Relaxed structures from a DFT study of these cases:
- an O vacancy with added Cl near the interface of orthorhombic Hf0.5Zr0.5O2(100) on amorphous SiO2
- an O vacancy near the interface of orthorhombic Hf0.5Zr0.5O2(100) on amorphous SiO2

They can include metastable forms and reference structures, such as a clean host or a free molecule. Learned potentials proposed many of the starting structures, and made any amorphous part.

A periodic cell (ClHf25O173Si37Zr25, charge +2, net moment 1 μB), relaxed in r2SCAN:
261
Lattice="11.3069 0 0 0.0483 11.343 0 0 0 25.8547" pbc="T T T"
O 11.171 10.28 0.019
O 6.723 1.061 0.139
O 2.848 6.014 0.15
O 4.924 7.663 0.214
O 9.297 1.862 0.262
O 0.312 6.764 0.31
O 7.246 8.833 0.251
O 4.865 4.1 0.393
O 2.431 10.923 0.365
Zr 2.429 1.835 0.924
Zr 9.106 4.103 0.906
Hf 1.075 4.956 0.896
Hf 3.543 9.302 1.038
Zr 4.637 5.841 1.246
Zr 11.291 8.605 1.154
Zr 6.831 10.692 1.246
Hf 5.916 2.763 1.331
Hf 10.466 0.603 1.411
Hf 8.226 7.392 1.381
O 8.799 10.724 1.733
O 4.258 1.578 1.767
O 10.91 3.675 1.807
O 6.584 6.187 1.842
O 1.851 8.435 1.876
O 7.696 3.309 2.408
O 2.034 3.411 2.424
O 5.333 10.082 2.4
O 0.939 1.085 2.458
O 9.921 7.917 2.542
O 8.895 5.599 2.569
O 4.162 7.921 2.646
O 6.499 1.014 2.728
O 3.242 5.583 2.655
O 11.047 10.225 2.669
O 0.713 6.104 2.931
O 5.303 3.99 3.006
O 7.494 8.65 2.97
O 3.016 10.714 3.019
O 9.795 1.605 3.104
Zr 4.608 0.501 3.59
Zr 0.272 2.846 3.583
Zr 7.058 5.102 3.612
Zr 2.422 7.316 3.583
Zr 9.274 9.689 3.687
Hf 5.651 8.58 3.933
Hf 7.961 1.802 3.989
Hf 3.437 4.067 3.985
Hf 10.31 6.292 3.98
Hf 1.262 10.881 3.957
O 3.49 1.971 4.449
O 10.333 4.226 4.505
O 5.83 6.518 4.463
O 1.255 8.791 4.492
O 8.097 11.088 4.519
O 0.515 1.279 5.046
O 9.583 8.084 5.046
O 5.073 10.327 5.02
O 7.312 3.544 5.051
O 2.763 5.802 5.109
O 1.679 3.551 5.212
O 8.47 5.822 5.21
O 6.182 1.285 5.313
O 3.954 8.07 5.256
O 10.709 10.382 5.252
O 4.698 4.239 5.706
O 0.18 6.508 5.711
O 6.971 8.8 5.674
O 2.472 11.07 5.716
O 9.171 1.997 5.764
Zr 4.59 6.333 6.246
Zr 0.091 8.625 6.229
Zr 2.32 1.796 6.251
Zr 9.125 4.072 6.257
Zr 6.864 10.876 6.253
Hf 10.389 0.618 6.587
Hf 5.891 2.871 6.613
Hf 1.382 5.13 6.619
Hf 8.135 7.416 6.555
Hf 3.663 9.665 6.581
O 6.442 6.235 7.118
O 1.944 8.521 7.112
O 4.161 1.742 7.166
O 10.953 3.963 7.173
O 8.692 10.826 7.185
O 0.839 1.129 7.647
O 9.898 7.96 7.646
O 5.418 10.216 7.643
O 7.652 3.426 7.725
O 3.166 5.64 7.671
O 8.805 5.678 7.842
O 11.084 10.205 7.795
O 2.008 3.383 7.892
O 4.292 7.976 7.882
O 6.554 1.138 7.961
O 0.765 6.262 8.339
O 7.524 8.55 8.341
O 5.298 3.952 8.402
O 3.074 10.793 8.353
O 9.768 1.736 8.451
Zr 2.498 7.457 8.847
Zr 9.253 9.723 8.837
Zr 4.743 0.618 8.9
Zr 0.187 2.872 8.906
Zr 6.965 5.231 8.892
Hf 3.485 4.029 9.237
Hf 10.216 6.43 9.152
Hf 1.235 10.86 9.153
Hf 7.909 1.955 9.311
Hf 5.721 8.677 9.274
O 5.702 6.604 9.725
O 1.249 8.802 9.677
O 3.547 1.963 9.899
O 10.434 4.389 9.889
O 8.354 11.286 10.062
O 0.544 1.234 10.239
O 2.755 5.798 10.192
O 9.57 8.15 10.248
O 5.178 10.441 10.241
O 10.755 10.376 10.287
O 7.299 3.715 10.422
O 8.443 5.952 10.409
O 1.664 3.502 10.529
O 6.186 1.441 10.597
O 3.876 8.177 10.609
O 0.064 6.594 10.984
O 7.05 8.98 10.979
O 9.163 2.263 11.125
O 4.609 4.278 11.05
O 2.412 10.934 11.077
Zr 0.043 8.67 11.428
Hf 9.983 0.488 11.482
Zr 2.274 1.614 11.498
Zr 9.076 4.289 11.528
Hf 1.269 5.183 11.549
Zr 4.446 6.373 11.472
Zr 6.677 10.967 11.621
Hf 8.224 7.512 11.845
Hf 5.96 3.066 12.091
O 6.38 6.33 12.172
Hf 3.351 9.526 12.278
O 1.703 8.462 12.37
O 10.97 4.111 12.539
O 10.27 10.217 12.738
O 8.364 0.116 12.758
O 2.651 6.053 12.767
O 3.597 1.218 12.937
O 8.775 5.762 13.01
O 9.942 7.928 12.971
Cl 0.458 1.043 13.139
O 6.16 1.282 13.121
O 5.14 10.452 13.061
O 1.973 3.557 13.339
O 7.512 3.763 13.258
O 4.597 7.647 13.256
O 7.275 8.258 13.515
O 4.689 3.579 13.572
Si 6.112 7.18 13.609
Si 4.833 0.575 13.791
Si 0.447 3.984 13.955
Si 10.113 9.187 14.007
Si 7.848 5.104 14.201
O 2.77 9.989 14.164
Si 3.332 3.674 14.385
O 0.727 5.541 14.368
Si 2.25 6.203 14.389
O 6.53 5.983 14.652
O 0.25 9.101 14.673
O 11.123 2.983 14.971
O 3.207 5.123 15.105
O 2.304 7.584 15.145
Si 1.809 9.137 15.128
O 9.021 9.494 15.135
O 4.763 0.762 15.402
O 2.938 2.538 15.465
O 8.777 4.995 15.515
O 0.334 0.444 15.971
Si 11.094 1.935 16.215
Si 4.126 1.925 16.388
O 9.525 1.78 16.544
O 9.584 7.369 16.495
O 5.112 3.214 16.574
Si 9.157 8.936 16.669
O 1.706 9.685 16.658
Si 9.431 5.787 16.8
Si 0.464 10.623 17.125
O 10.821 5.041 17.16
O 10.374 9.791 17.324
O 0.606 2.693 17.379
O 7.521 3.144 17.419
O 7.746 9.091 17.472
Si 6.051 3.62 17.836
O 3.647 1.467 17.865
Si 8.736 2.219 17.883
O 8.601 5.614 18.146
Si 11.119 3.829 18.218
O 6.076 5.19 18.255
O 0.683 0.086 18.499
O 8.191 0.895 18.607
O 9.772 3.099 18.78
Si 7.044 8.909 18.953
O 5.562 2.726 19.085
Si 7.335 5.835 19.096
O 5.426 9.026 19.184
Si 4.223 1.863 19.359
O 0.73 4.312 19.414
O 7.33 7.4 19.422
O 1.289 6.903 19.692
O 7.723 10.006 19.92
Si 8.437 0.08 19.978
O 0.571 9.383 19.968
Si 0.28 10.956 19.981
O 4.638 0.519 20.123
O 10.035 11.182 20.225
O 3.284 2.696 20.4
Si 1.196 5.457 20.415
O 3.064 8.748 20.443
O 7.511 5.05 20.49
Si 1.528 8.256 20.555
Si 4.668 8.786 20.62
O 2.665 5.151 20.981
O 1.01 0.426 21.118
O 7.929 1.003 21.175
O 5.106 4.366 21.214
Si 3.59 3.932 21.443
O 5.165 7.429 21.355
Si 4.676 0.153 21.708
O 0.18 5.543 21.674
O 5.08 9.933 21.693
Si 6.594 4.625 21.75
O 1.003 7.995 22.075
O 3.262 0.398 22.394
Si 7.218 1.676 22.422
O 7.208 3.278 22.367
Si 1.692 0.646 22.547
O 5.731 1.062 22.527
Si 0.419 6.666 22.818
O 6.489 5.785 22.876
Si 5.449 7.027 22.898
O 3.4 3.677 23.039
O 1.405 2.13 23.135
O 4.073 6.689 23.667
O 10.364 6.792 23.672
O 6.156 8.238 23.736
O 1.208 10.922 23.66
O 8.085 1.344 23.761
O 1.582 6.256 23.85
Si 2.518 2.844 24.109
Si 2.802 6.96 24.655
O 3.315 1.729 24.956
Si 7.924 1.882 25.248
O 2.629 8.487 25.169
Si 5.868 8.686 25.238
Si 1.128 11.105 25.242
Si 10.168 6.442 25.25
O 1.87 3.579 25.463
O 10.67 4.785 25.487
O 7.436 3.389 25.613
O 5.198 10.111 25.63
O 0.589 1.231 25.779
O 8.627 5.893 25.807
O 9.667 7.99 25.848

A periodic cell (ClHf25O173Si37Zr25, charge +2, net moment 1 μB), relaxed in r2SCAN:
261
Lattice="11.3069 0 0 0.0483 11.343 0 0 0 25.8547" pbc="T T T"
O 11.174 10.278 0.025
O 6.718 1.055 0.131
O 2.833 6.013 0.181
O 4.917 7.661 0.22
O 7.239 8.831 0.238
O 9.295 1.858 0.263
O 0.297 6.759 0.318
O 4.863 4.104 0.388
O 2.433 10.925 0.376
Zr 2.424 1.839 0.924
Zr 9.099 4.099 0.903
Hf 1.062 4.948 0.896
Hf 3.54 9.3 1.044
Zr 11.283 8.601 1.156
Zr 6.829 10.688 1.241
Hf 5.912 2.762 1.323
Zr 4.633 5.837 1.256
Hf 10.462 0.601 1.414
Hf 8.219 7.395 1.375
O 8.798 10.721 1.722
O 4.253 1.581 1.761
O 10.9 3.671 1.81
O 6.58 6.19 1.843
O 1.841 8.441 1.88
O 7.691 3.311 2.402
O 2.026 3.418 2.416
O 5.323 10.088 2.392
O 0.936 1.085 2.463
O 9.911 7.915 2.537
O 8.891 5.598 2.565
O 4.153 7.925 2.643
O 6.497 1.016 2.713
O 3.248 5.588 2.674
O 11.036 10.226 2.682
O 0.709 6.104 2.934
O 5.299 3.99 3
O 7.485 8.662 2.955
O 3.009 10.712 3.029
O 9.791 1.605 3.103
Zr 4.604 0.509 3.586
Zr 0.269 2.843 3.584
Zr 7.056 5.103 3.608
Zr 2.413 7.322 3.586
Zr 9.266 9.686 3.689
Hf 5.643 8.59 3.924
Hf 7.956 1.803 3.98
Hf 3.431 4.068 3.989
Hf 10.304 6.292 3.977
Hf 1.254 10.877 3.966
O 3.47 1.972 4.438
O 10.329 4.224 4.505
O 5.827 6.524 4.457
O 1.242 8.785 4.5
O 8.091 11.093 4.498
O 7.311 3.544 5.046
O 9.577 8.085 5.033
O 5.062 10.332 5.01
O 0.501 1.282 5.058
O 2.751 5.808 5.118
O 1.669 3.558 5.21
O 8.464 5.821 5.203
O 3.942 8.075 5.244
O 6.173 1.289 5.284
O 10.721 10.376 5.291
O 4.691 4.246 5.699
O 0.165 6.51 5.719
O 6.965 8.807 5.652
O 2.457 11.076 5.717
O 9.162 1.99 5.772
Zr 4.592 6.338 6.229
Zr 6.865 10.882 6.238
Zr 2.306 1.8 6.253
Zr 9.121 4.07 6.251
Zr 0.073 8.623 6.254
Hf 8.133 7.428 6.54
Hf 10.378 0.615 6.614
Hf 5.894 2.868 6.599
Hf 1.373 5.136 6.617
Hf 3.643 9.674 6.567
O 4.154 1.741 7.128
O 6.44 6.242 7.114
O 1.925 8.526 7.116
O 8.7 10.796 7.129
O 10.947 3.972 7.178
O 9.892 7.955 7.622
O 5.403 10.221 7.617
O 0.841 1.135 7.681
O 7.653 3.432 7.725
O 3.162 5.652 7.674
O 8.798 5.679 7.831
O 4.279 7.972 7.849
O 6.534 1.172 7.912
O 2.002 3.4 7.881
O 11.041 10.242 7.926
O 7.522 8.547 8.304
O 3.041 10.797 8.345
O 5.303 3.959 8.389
O 0.765 6.273 8.363
O 9.771 1.74 8.462
Zr 2.511 7.463 8.834
Zr 4.742 0.618 8.865
Zr 0.183 2.876 8.907
Zr 6.967 5.229 8.884
Zr 9.187 9.761 8.883
Hf 10.194 6.425 9.124
Hf 3.488 4.063 9.203
Hf 5.712 8.676 9.23
Hf 1.234 10.894 9.224
Hf 7.908 1.941 9.305
O 5.664 6.573 9.698
O 1.266 8.832 9.682
O 3.543 1.992 9.797
O 8.113 11.258 9.784
O 10.399 4.375 9.876
O 2.747 5.817 10.202
O 9.621 8.156 10.192
O 5.162 10.435 10.198
O 0.574 1.278 10.318
O 7.316 3.724 10.449
O 8.436 5.995 10.411
O 1.691 3.523 10.51
O 6.131 1.485 10.581
O 3.878 8.172 10.586
O 10.775 10.423 10.579
O 6.987 8.923 10.881
O 4.594 4.263 11.057
O 11.324 6.55 11.053
O 2.544 10.987 11.075
O 9.155 2.215 11.175
Zr 0.127 8.586 11.397
Zr 2.404 1.677 11.458
Zr 9.067 4.334 11.528
Zr 4.474 6.377 11.458
Zr 6.669 10.994 11.537
Hf 1.301 5.166 11.565
Hf 10.182 0.62 11.757
Hf 8.239 7.651 11.818
Hf 5.966 3.081 12.112
O 8.572 10.887 12.102
O 6.407 6.401 12.163
Hf 3.427 9.522 12.278
O 1.755 8.472 12.377
O 10.982 3.994 12.498
O 3.881 1.465 12.813
O 2.676 6.062 12.769
O 9.845 8.641 12.809
O 8.889 5.944 13.02
O 5.15 10.544 13.032
O 6.379 1.298 13.141
Cl 0.876 0.828 13.227
O 7.571 3.919 13.213
O 4.605 7.716 13.227
O 2.02 3.56 13.305
O 7.255 8.388 13.461
O 4.78 3.749 13.632
Si 6.132 7.275 13.578
O 9.871 11.204 13.662
Si 4.986 0.678 13.754
Si 0.466 3.918 13.911
Si 9.996 9.633 14.121
Si 7.919 5.249 14.177
O 2.815 9.991 14.154
O 0.688 5.502 14.263
Si 3.379 3.739 14.38
Si 2.193 6.215 14.362
O 6.6 6.12 14.645
O 0.211 9.347 14.555
O 11.165 2.886 14.91
O 3.135 5.162 15.129
O 2.128 7.61 15.078
Si 1.757 9.197 15.065
O 8.936 9.414 15.289
O 4.842 0.844 15.36
O 2.99 2.569 15.428
O 8.8 5.055 15.515
O 0.317 0.413 16.014
Si 11.082 1.906 16.209
Si 4.173 1.971 16.369
O 9.509 1.792 16.526
O 5.121 3.28 16.597
O 9.694 7.344 16.608
O 1.694 9.659 16.625
Si 9.456 5.769 16.845
Si 9.191 8.877 16.791
O 10.821 4.971 17.172
Si 0.491 10.598 17.164
O 0.605 2.655 17.369
O 7.533 3.167 17.426
O 10.403 9.777 17.393
O 7.791 9.002 17.606
O 3.69 1.472 17.832
Si 8.721 2.2 17.877
Si 6.069 3.648 17.864
Si 11.119 3.77 18.236
O 8.618 5.613 18.192
O 6.101 5.207 18.317
O 0.766 0.039 18.536
O 8.149 0.873 18.579
O 9.774 3.038 18.796
O 5.587 2.718 19.089
Si 7.06 8.865 19.065
Si 7.37 5.819 19.171
O 5.435 8.96 19.219
Si 4.245 1.853 19.341
O 0.723 4.255 19.436
O 7.368 7.37 19.578
O 1.226 6.863 19.692
Si 8.419 0.093 19.972
O 0.516 9.35 20.017
O 7.686 10.026 19.998
Si 0.274 10.931 19.996
O 4.647 0.503 20.105
O 10.025 11.193 20.157
O 3.295 2.688 20.373
Si 1.179 5.418 20.423
O 3.026 8.7 20.392
O 7.542 4.983 20.536
Si 1.492 8.213 20.553
Si 4.622 8.737 20.625
O 2.665 5.14 20.96
O 0.973 0.405 21.148
O 7.966 1.062 21.157
O 5.107 4.361 21.212
Si 3.59 3.92 21.426
O 5.105 7.388 21.379
Si 4.662 0.13 21.69
O 0.184 5.491 21.699
O 4.999 9.897 21.692
Si 6.586 4.598 21.782
O 1.018 7.943 22.085
O 3.257 0.437 22.368
Si 7.223 1.65 22.43
O 7.156 3.251 22.435
O 5.758 0.983 22.511
Si 1.684 0.645 22.557
Si 0.42 6.625 22.833
O 6.479 5.774 22.891
Si 5.424 7.002 22.917
O 3.389 3.66 23.02
O 1.385 2.127 23.142
O 4.063 6.653 23.702
O 10.359 6.776 23.671
O 6.13 8.229 23.732
O 1.231 10.911 23.672
O 8.095 1.312 23.763
O 1.573 6.224 23.878
Si 2.508 2.842 24.104
Si 2.788 6.946 24.678
O 3.308 1.729 24.951
Si 7.925 1.871 25.245
O 2.617 8.478 25.174
Si 5.855 8.682 25.236
Si 10.158 6.438 25.252
Si 1.133 11.101 25.252
O 1.866 3.581 25.457
O 10.66 4.779 25.486
O 7.435 3.379 25.603
O 5.187 10.108 25.627
O 0.587 1.228 25.782
O 8.618 5.891 25.805
O 9.66 7.99 25.841

A periodic cell (ClHf25O173Si37Zr25, charge +1), relaxed in r2SCAN:
261
Lattice="11.3069 0 0 0.0483 11.343 0 0 0 25.8547" pbc="T T T"
O 9.672 7.997 0.003
O 11.172 10.279 0.026
O 6.72 1.071 0.136
O 2.866 6.016 0.165
O 4.937 7.653 0.221
O 9.294 1.882 0.282
O 0.325 6.779 0.322
O 7.252 8.842 0.252
O 4.866 4.117 0.393
O 2.43 10.92 0.373
Zr 2.413 1.841 0.948
Zr 9.103 4.122 0.927
Hf 1.082 4.97 0.922
Hf 3.544 9.294 1.038
Zr 11.281 8.612 1.179
Hf 5.903 2.775 1.338
Zr 4.634 5.84 1.286
Zr 6.818 10.7 1.253
Hf 10.454 0.609 1.425
Hf 8.22 7.4 1.39
O 8.786 10.736 1.732
O 4.242 1.597 1.78
O 10.906 3.69 1.82
O 6.586 6.193 1.849
O 1.849 8.447 1.875
O 7.678 3.321 2.415
O 2.016 3.412 2.437
O 5.307 10.091 2.394
O 0.921 1.092 2.471
O 8.887 5.606 2.576
O 4.15 7.916 2.644
O 9.902 7.927 2.554
O 6.481 1.022 2.719
O 3.202 5.586 2.664
O 11.027 10.235 2.679
O 0.691 6.123 2.939
O 5.276 4.02 2.999
O 7.472 8.665 2.965
O 2.995 10.729 3.042
O 9.778 1.617 3.106
Zr 4.591 0.515 3.607
Zr 0.25 2.854 3.603
Zr 7.045 5.113 3.632
Zr 2.407 7.328 3.602
Zr 9.253 9.697 3.705
Hf 5.631 8.591 3.941
Hf 7.939 1.81 3.994
Hf 3.411 4.076 4.008
Hf 10.292 6.302 4.001
Hf 1.241 10.886 3.977
O 3.463 1.98 4.464
O 10.315 4.234 4.513
O 5.802 6.525 4.461
O 1.226 8.794 4.495
O 8.063 11.097 4.507
O 5.04 10.331 5.018
O 0.487 1.29 5.067
O 7.283 3.549 5.05
O 2.731 5.812 5.124
O 9.554 8.091 5.052
O 1.655 3.56 5.231
O 8.449 5.825 5.216
O 3.923 8.079 5.249
O 6.14 1.292 5.291
O 10.689 10.386 5.261
O 4.671 4.248 5.709
O 0.151 6.513 5.726
O 6.942 8.803 5.666
O 2.433 11.08 5.736
O 9.144 2.001 5.754
Zr 2.28 1.806 6.283
Zr 9.102 4.075 6.276
Zr 4.557 6.342 6.259
Zr 0.055 8.636 6.255
Zr 6.833 10.884 6.257
Hf 10.361 0.63 6.61
Hf 5.857 2.869 6.619
Hf 8.105 7.426 6.574
Hf 3.612 9.669 6.594
Hf 1.34 5.135 6.652
O 6.414 6.236 7.112
O 1.906 8.511 7.109
O 8.674 10.819 7.148
O 4.114 1.748 7.183
O 10.929 3.962 7.186
O 9.872 7.963 7.647
O 5.367 10.219 7.626
O 0.815 1.136 7.696
O 7.617 3.426 7.709
O 3.135 5.631 7.69
O 8.776 5.682 7.846
O 11.057 10.222 7.823
O 6.511 1.128 7.903
O 1.969 3.38 7.926
O 4.238 7.96 7.859
O 7.493 8.555 8.326
O 9.753 1.735 8.404
O 5.257 3.928 8.405
O 0.73 6.269 8.363
O 3.014 10.796 8.381
Zr 4.729 0.607 8.897
Zr 6.945 5.218 8.901
Zr 2.46 7.463 8.866
Zr 9.224 9.75 8.856
Zr 0.143 2.861 8.959
Hf 10.167 6.45 9.184
Hf 1.179 10.893 9.218
Hf 7.887 1.925 9.295
Hf 3.442 4.055 9.255
Hf 5.676 8.646 9.252
O 5.632 6.55 9.683
O 1.21 8.826 9.666
O 10.381 4.39 9.878
O 8.217 11.268 9.938
O 3.5 1.932 9.968
O 2.715 5.813 10.211
O 9.556 8.18 10.248
O 5.105 10.412 10.196
O 10.671 10.426 10.339
O 0.562 1.271 10.364
O 7.272 3.706 10.404
O 8.411 5.965 10.423
O 6.125 1.439 10.545
O 1.645 3.549 10.549
O 3.842 8.162 10.592
O 6.848 8.812 10.949
O 9.118 2.193 10.995
O 4.594 4.255 11.047
O 11.305 6.597 11.019
O 2.287 10.892 11.171
Zr 0.069 8.736 11.438
Zr 2.272 1.631 11.504
Zr 9.037 4.245 11.509
Zr 4.455 6.365 11.457
Hf 1.231 5.227 11.593
Zr 6.599 10.876 11.6
Hf 9.692 0.348 11.697
Hf 8.203 7.588 11.882
Hf 5.937 3.017 12.051
O 6.373 6.308 12.175
O 1.726 8.278 12.343
Hf 3.292 9.47 12.308
O 8.354 10.521 12.369
O 10.952 3.94 12.48
O 2.765 5.893 12.775
O 9.897 8.216 12.905
O 10.962 10.422 12.904
O 3.495 1.063 13.008
O 8.817 5.792 12.998
O 6.111 1.199 13.06
O 5.097 10.356 13.07
O 7.464 3.809 13.187
O 1.948 3.294 13.28
O 4.574 7.601 13.263
O 4.638 3.423 13.547
Si 6.088 7.134 13.617
O 7.252 8.204 13.589
Si 4.814 0.487 13.78
Cl 9.399 1.508 13.782
Si 0.447 3.836 13.874
Si 10.296 9.379 14
O 0.75 5.444 14.101
Si 7.854 5.114 14.155
O 2.729 9.829 14.204
Si 3.284 3.461 14.362
Si 2.291 6.058 14.357
O 6.51 5.927 14.653
O 0.264 8.821 14.806
O 0.086 2.915 15.061
O 3.088 4.888 15.114
O 9.161 9.643 15.117
O 2.359 7.396 15.19
Si 1.829 8.946 15.191
O 4.823 0.654 15.402
O 2.951 2.354 15.486
O 8.793 4.971 15.465
O 0.466 0.368 16.004
Si 11.225 1.857 16.28
Si 4.182 1.81 16.387
O 9.559 7.372 16.424
O 5.149 3.118 16.539
O 9.664 1.713 16.649
Si 9.217 8.965 16.608
Si 9.451 5.785 16.733
O 1.77 9.541 16.71
O 10.843 5.019 17.089
Si 0.559 10.531 17.151
O 7.576 3.105 17.361
O 7.796 9.135 17.414
O 10.445 9.74 17.357
O 0.666 2.657 17.473
Si 6.099 3.571 17.776
O 3.726 1.384 17.884
Si 8.794 2.22 17.904
O 8.639 5.606 18.095
Si 11.145 3.847 18.201
O 6.112 5.15 18.165
O 0.86 11.341 18.518
O 8.185 0.939 18.659
O 9.79 3.151 18.795
Si 7.099 8.926 18.895
Si 7.351 5.823 19.012
O 5.612 2.723 19.061
O 5.49 9.095 19.195
O 7.314 7.391 19.31
Si 4.285 1.848 19.361
O 0.737 4.402 19.381
O 1.389 6.952 19.73
O 7.844 9.963 19.885
Si 8.485 0.072 19.984
Si 0.34 10.963 20.001
O 0.568 9.384 20.093
O 4.715 0.533 20.166
O 10.101 11.27 20.185
O 3.325 2.683 20.386
O 7.511 5.071 20.426
Si 1.232 5.495 20.418
O 3.121 8.837 20.465
Si 1.603 8.292 20.616
Si 4.733 8.839 20.631
O 2.678 5.124 20.997
O 1.063 0.455 21.128
O 7.943 0.9 21.235
O 5.127 4.356 21.201
Si 3.616 3.911 21.444
O 5.194 7.459 21.35
Si 6.624 4.628 21.7
O 0.202 5.588 21.666
O 5.161 9.961 21.728
Si 4.724 0.176 21.751
O 1.121 7.989 22.142
O 7.274 3.28 22.284
O 3.297 0.39 22.42
Si 7.255 1.682 22.428
Si 1.727 0.655 22.568
O 5.751 1.113 22.574
O 6.52 5.783 22.833
Si 0.468 6.668 22.845
Si 5.473 7.021 22.887
O 3.439 3.656 23.044
O 1.434 2.139 23.151
O 4.097 6.671 23.654
O 10.407 6.81 23.686
O 6.177 8.218 23.746
O 1.221 10.932 23.67
O 8.116 1.389 23.775
O 1.612 6.207 23.875
Si 2.544 2.853 24.132
Si 2.833 6.943 24.66
O 3.326 1.733 24.983
O 2.658 8.475 25.154
Si 5.875 8.678 25.244
Si 7.925 1.902 25.268
Si 10.182 6.453 25.264
Si 1.127 11.107 25.255
O 1.881 3.588 25.479
O 10.677 4.798 25.505
O 7.432 3.407 25.624
O 5.199 10.105 25.622
O 0.584 1.233 25.787
O 8.633 5.905 25.808
